Relaxed structures: Fm-3m MgO(100) on F-43m GaAs(100)

4 cells of MgO(100) on 2 of GaAs(100), with [01-1] along [001]; the film is strained by −4.5% and −4.5% in the plane and +2.9% along its normal. The learned potential PET-MAD placed the film on the substrate, for up to three pairs of terminations. DFT then relaxed up to 6 Å on each side of the interface, with the rest of the substrate held and the rest of the film rigid, and the same atoms of each slab alone.

The interface (16 As, 16 Ga, 36 Mg and 36 O atoms), relaxed in r2SCAN+rVV10:
104
Lattice="3.9949 3.9949 0 -3.9949 3.9949 0 0 0 53.76" pbc="T T F"
Ga -3.994 3.994 6.733
As -0.006 2.286 6.828
As -0.003 5.702 6.828
Ga 1.994 1.995 8.336
Ga 1.993 5.991 8.335
As -2 3.992 9.783
As 1.999 3.991 9.782
Ga 0 0 11.191
Ga 0 3.995 11.191
As 0 1.998 12.603
As 0 5.992 12.603
Ga -1.998 1.998 14.016
Ga 1.998 1.998 14.016
As -1.998 3.995 15.428
As 1.997 3.995 15.428
Ga 0 0 16.84
Ga 0 3.995 16.84
As 0 1.998 18.253
As 0 5.992 18.253
Ga -1.998 1.998 19.665
Ga 1.998 1.998 19.665
As -1.998 3.995 21.078
As 1.997 3.995 21.078
Ga 0 0.001 22.496
Ga 0 3.997 22.483
As -0.001 2.008 23.895
As -0.001 5.985 23.897
Ga -1.998 2 25.311
Ga 1.995 2 25.312
As -2.266 3.998 26.771
As 2.262 3.998 26.771
Ga -0.002 3.999 27.375
O -0.003 4.005 29.387
Mg -2.054 4.005 29.66
Mg 2.047 4.005 29.659
O -0.004 0.011 29.915
O -2.001 2.008 29.86
Mg -0.004 1.98 29.868
O 1.994 2.008 29.86
Mg -0.004 6.031 29.866
Mg -0.004 0.011 31.982
Mg -2.001 2.008 31.965
O -0.004 2.032 31.991
Mg 1.994 2.008 31.965
O -1.98 4.006 32.012
O 1.972 4.006 32.012
O -0.004 5.98 31.991
Mg -0.004 4.006 32.129
O -0.004 0.011 34.161
O -2.002 2.009 34.174
Mg -0.004 2.003 34.177
O 1.994 2.009 34.174
Mg -2.008 4.006 34.167
O -0.004 4.006 34.192
Mg 2 4.006 34.167
Mg -0.004 6.01 34.177
Mg -0.004 0.012 36.334
Mg -2.002 2.009 36.334
O -0.004 2.009 36.334
Mg 1.993 2.009 36.334
O -2.002 4.006 36.334
Mg -0.004 4.006 36.334
O 1.993 4.006 36.334
O -0.004 6.004 36.334
O -0.004 0.012 38.487
O -2.002 2.009 38.487
Mg -0.004 2.009 38.487
O 1.993 2.009 38.487
Mg -2.002 4.006 38.487
O -0.004 4.006 38.487
Mg 1.993 4.006 38.487
Mg -0.004 6.004 38.487
Mg -0.004 0.012 40.64
Mg -2.002 2.009 40.64
O -0.004 2.009 40.64
Mg 1.993 2.009 40.64
O -2.002 4.006 40.64
Mg -0.004 4.006 40.64
O 1.993 4.006 40.64
O -0.004 6.004 40.64
O -0.005 0.01 42.775
O -2.003 2.008 42.775
Mg -0.005 2.008 42.796
O 1.992 2.008 42.775
Mg -2.002 4.005 42.796
O -0.005 4.005 42.775
Mg 1.993 4.005 42.796
Mg -0.005 6.003 42.796
Mg -0.005 0.009 44.944
Mg -2.003 2.006 44.944
O -0.006 2.007 44.924
Mg 1.992 2.006 44.944
O -2.003 4.004 44.924
Mg -0.006 4.004 44.944
O 1.992 4.004 44.924
O -0.006 6.002 44.924
O -0.005 0.008 47.098
O -2.003 2.006 47.098
Mg -0.006 2.005 47.091
O 1.992 2.006 47.098
Mg -2.003 4.003 47.091
O -0.006 4.003 47.098
Mg 1.992 4.003 47.091
Mg -0.006 6 47.091

The strained slab of Fm-3m MgO(100) alone (36 Mg and 36 O atoms), relaxed in r2SCAN+rVV10:
72
Lattice="3.9949 3.9949 0 -3.9949 3.9949 0 0 0 30.24" pbc="T T F"
O -0.006 0.016 6.455
O -2.003 2.013 6.455
Mg -0.006 2.013 6.49
O 1.992 2.013 6.455
Mg -2.003 4.011 6.49
O -0.006 4.011 6.455
Mg 1.992 4.011 6.49
Mg -0.006 6.008 6.49
Mg -0.005 0.016 8.637
Mg -2.003 2.013 8.637
O -0.005 2.013 8.643
Mg 1.992 2.013 8.637
O -2.003 4.011 8.643
Mg -0.006 4.011 8.637
O 1.992 4.011 8.643
O -0.006 6.008 8.643
O -0.005 0.016 10.805
O -2.003 2.013 10.805
Mg -0.005 2.013 10.804
O 1.992 2.013 10.805
Mg -2.003 4.011 10.804
O -0.006 4.011 10.805
Mg 1.992 4.011 10.804
Mg -0.005 6.008 10.804
Mg -0.005 0.016 12.967
Mg -2.003 2.014 12.967
O -0.005 2.014 12.967
Mg 1.992 2.014 12.967
O -2.003 4.011 12.967
Mg -0.005 4.011 12.967
O 1.992 4.011 12.967
O -0.005 6.009 12.967
O -0.005 0.016 15.12
O -2.003 2.014 15.12
Mg -0.005 2.014 15.12
O 1.992 2.014 15.12
Mg -2.003 4.011 15.12
O -0.005 4.011 15.12
Mg 1.992 4.011 15.12
Mg -0.005 6.009 15.12
Mg -0.005 0.016 17.273
Mg -2.003 2.014 17.273
O -0.005 2.014 17.273
Mg 1.992 2.014 17.273
O -2.003 4.011 17.273
Mg -0.005 4.011 17.273
O 1.992 4.011 17.273
O -0.005 6.009 17.273
O -0.006 0.015 19.408
O -2.004 2.012 19.408
Mg -0.006 2.012 19.43
O 1.991 2.012 19.408
Mg -2.003 4.01 19.43
O -0.006 4.01 19.408
Mg 1.991 4.01 19.43
Mg -0.006 6.007 19.43
Mg -0.007 0.014 21.577
Mg -2.004 2.011 21.577
O -0.007 2.011 21.557
Mg 1.991 2.011 21.577
O -2.004 4.009 21.557
Mg -0.007 4.008 21.577
O 1.99 4.009 21.557
O -0.007 6.006 21.557
O -0.007 0.013 23.731
O -2.004 2.01 23.731
Mg -0.007 2.01 23.724
O 1.991 2.01 23.731
Mg -2.004 4.007 23.724
O -0.007 4.008 23.731
Mg 1.991 4.007 23.724
Mg -0.007 6.005 23.724

The interface (16 As, 16 Ga, 36 Mg and 36 O atoms), relaxed in r2SCAN+rVV10:
104
Lattice="3.9949 3.9949 0 -3.9949 3.9949 0 0 0 57.6" pbc="T T F"
As 0.002 5.972 7.128
Ga -1.498 5.989 8.913
Ga 1.494 5.989 8.92
As -1.999 3.994 10.239
As 1.998 3.991 10.241
Ga 0 0.022 11.673
Ga -0.001 3.974 11.672
As 0 1.998 13.087
As 0 5.992 13.087
Ga -1.998 1.998 14.5
Ga 1.998 1.998 14.5
As -1.998 3.995 15.912
As 1.997 3.995 15.912
Ga 0 0 17.325
Ga 0 3.995 17.325
As 0 1.998 18.737
As 0 5.992 18.737
Ga -1.998 1.998 20.15
Ga 1.998 1.998 20.15
As -1.998 3.995 21.562
As 1.997 3.995 21.562
Ga 0 0 22.974
Ga 0 3.995 22.974
As 0.047 1.998 24.398
As -0.01 5.992 24.376
Ga -1.992 1.998 25.736
Ga -1.95 5.993 25.867
As -2.025 3.925 27.233
As 1.97 4.066 27.233
Ga -0.027 0.509 28.563
Ga -0.027 3.486 28.563
As 0.717 1.998 30.206
Mg -0.418 2 33.222
O 1.586 2 33.23
O -0.413 4 33.226
O 3.583 3.994 33.227
O 1.583 5.994 33.222
Mg -2.411 3.995 33.266
Mg 1.584 3.999 33.266
Mg -0.41 5.995 33.258
O -0.41 2 35.41
Mg 1.586 2 35.412
O -2.407 3.997 35.411
Mg -0.41 3.995 35.405
O 1.588 3.997 35.411
Mg 3.585 3.999 35.405
O -0.41 5.995 35.411
Mg 1.59 5.995 35.407
Mg -0.408 2 37.575
O 1.59 2 37.575
Mg -2.405 3.997 37.576
O -0.408 3.997 37.575
Mg 1.59 3.998 37.576
O 3.587 3.997 37.575
Mg -0.408 5.995 37.575
O 1.59 5.995 37.575
O -0.408 2 39.74
Mg 1.59 2 39.74
O -2.405 3.998 39.74
Mg -0.408 3.998 39.74
O 1.59 3.998 39.74
Mg 3.587 3.998 39.74
O -0.408 5.995 39.74
Mg 1.59 5.995 39.74
Mg -0.408 2 41.893
O 1.59 2 41.893
Mg -2.405 3.998 41.893
O -0.408 3.998 41.893
Mg 1.59 3.998 41.893
O 3.587 3.998 41.893
Mg -0.408 5.995 41.893
O 1.59 5.995 41.893
O -0.408 2 44.045
Mg 1.59 2 44.045
O -2.405 3.998 44.045
Mg -0.408 3.998 44.045
O 1.59 3.998 44.045
Mg 3.587 3.998 44.045
O -0.408 5.995 44.045
Mg 1.59 5.995 44.045
Mg -0.408 1.999 46.202
O 1.589 1.999 46.18
Mg -2.406 3.996 46.202
O -0.409 3.997 46.18
Mg 1.589 3.996 46.202
O 3.586 3.997 46.18
Mg -0.408 5.994 46.202
O 1.589 5.994 46.18
O -0.409 1.998 48.329
Mg 1.588 1.998 48.349
O -2.407 3.995 48.329
Mg -0.409 3.995 48.349
O 1.588 3.995 48.329
Mg 3.586 3.995 48.349
O -0.409 5.993 48.329
Mg 1.588 5.992 48.349
Mg -0.409 1.996 50.497
O 1.588 1.997 50.504
Mg -2.407 3.994 50.497
O -0.409 3.994 50.504
Mg 1.588 3.994 50.497
O 3.586 3.994 50.504
Mg -0.409 5.992 50.497
O 1.588 5.992 50.504
